Relaxed structures from a DFT study of the Σ9 (5 5 11)/(1 1 13)[1-10] asymmetric tilt grain boundary in fcc Al

They can include metastable forms and reference structures, such as a clean host or a free molecule. Learned potentials proposed many of the starting structures, and made any amorphous part.

One form of the boundary (Al97), relaxed in r2SCAN:
97
Lattice="2.8246 0 0 -1.4123 18.4685 -0.0185 0 7.3162 30.1559" pbc="T T T"
Al 0 15.022 0.121
Al 0 8.094 0.507
Al 0 1.183 0.785
Al 1.412 12.752 0.988
Al 1.412 5.821 1.446
Al 0 17.392 1.672
Al 0 10.465 1.931
Al 0 3.546 2.326
Al 1.412 15.139 2.576
Al 1.412 8.181 2.972
Al 1.412 1.28 3.242
Al 0 12.865 3.394
Al 0 5.914 3.892
Al 1.412 17.511 4.131
Al 1.412 10.563 4.33
Al 1.412 3.618 4.756
Al 0 15.323 5.051
Al 0 8.281 5.515
Al 1.412 13.083 5.742
Al 1.412 19.795 5.728
Al 1.412 5.948 6.355
Al 0 10.859 6.645
Al 0 17.644 6.677
Al 0 3.556 7.167
Al 1.412 15.336 7.568
Al 1.412 12.598 8.334
Al 0 7.243 8.397
Al 1.412 9.649 8.604
Al 0 20.013 8.691
Al 1.412 4.82 9.057
Al 0 17.184 9.355
Al 0 14.397 9.868
Al 0 11.473 10.371
Al 0 8.751 10.781
Al 0 3.207 10.87
Al 0 6.081 11.002
Al 1.412 18.915 11.071
Al 1.412 16.082 11.577
Al 1.412 13.221 12.034
Al 1.412 10.386 12.541
Al 1.412 7.6 12.892
Al 1.412 4.792 12.985
Al 0 20.51 13.038
Al 0 17.742 13.318
Al 0 14.89 13.752
Al 0 12.054 14.23
Al 0 9.216 14.687
Al 0 6.401 14.97
Al 1.412 22.112 15.063
Al 1.412 19.354 15.193
Al 1.412 16.539 15.477
Al 1.412 13.7 15.933
Al 1.412 10.864 16.411
Al 1.412 8.013 16.845
Al 1.412 5.245 17.125
Al 0 20.963 17.178
Al 0 18.155 17.271
Al 0 15.368 17.622
Al 0 12.534 18.129
Al 0 9.672 18.586
Al 0 6.84 19.092
Al 1.412 19.673 19.161
Al 1.412 22.548 19.293
Al 1.412 17.003 19.383
Al 1.412 14.282 19.792
Al 1.412 11.357 20.295
Al 1.412 8.571 20.808
Al 0 20.934 21.106
Al 1.412 5.742 21.472
Al 0 16.106 21.559
Al 0 13.156 21.829
Al 1.412 18.512 21.766
Al 0 10.419 22.596
Al 1.412 22.199 22.996
Al 1.412 8.11 23.486
Al 1.412 14.896 23.519
Al 0 19.806 23.808
Al 0 5.959 24.435
Al 0 12.671 24.421
Al 1.412 17.473 24.648
Al 1.412 10.432 25.112
Al 0 22.137 25.407
Al 0 15.192 25.833
Al 0 8.244 26.032
Al 1.412 19.841 26.272
Al 1.412 12.89 26.769
Al 0 24.474 26.921
Al 0 17.573 27.191
Al 0 10.615 27.587
Al 1.412 22.209 27.837
Al 1.412 15.29 28.232
Al 1.412 8.362 28.492
Al 0 19.933 28.717
Al 0 13.003 29.175
Al 1.412 24.571 29.379
Al 1.412 17.66 29.657
Al 1.412 10.732 30.042
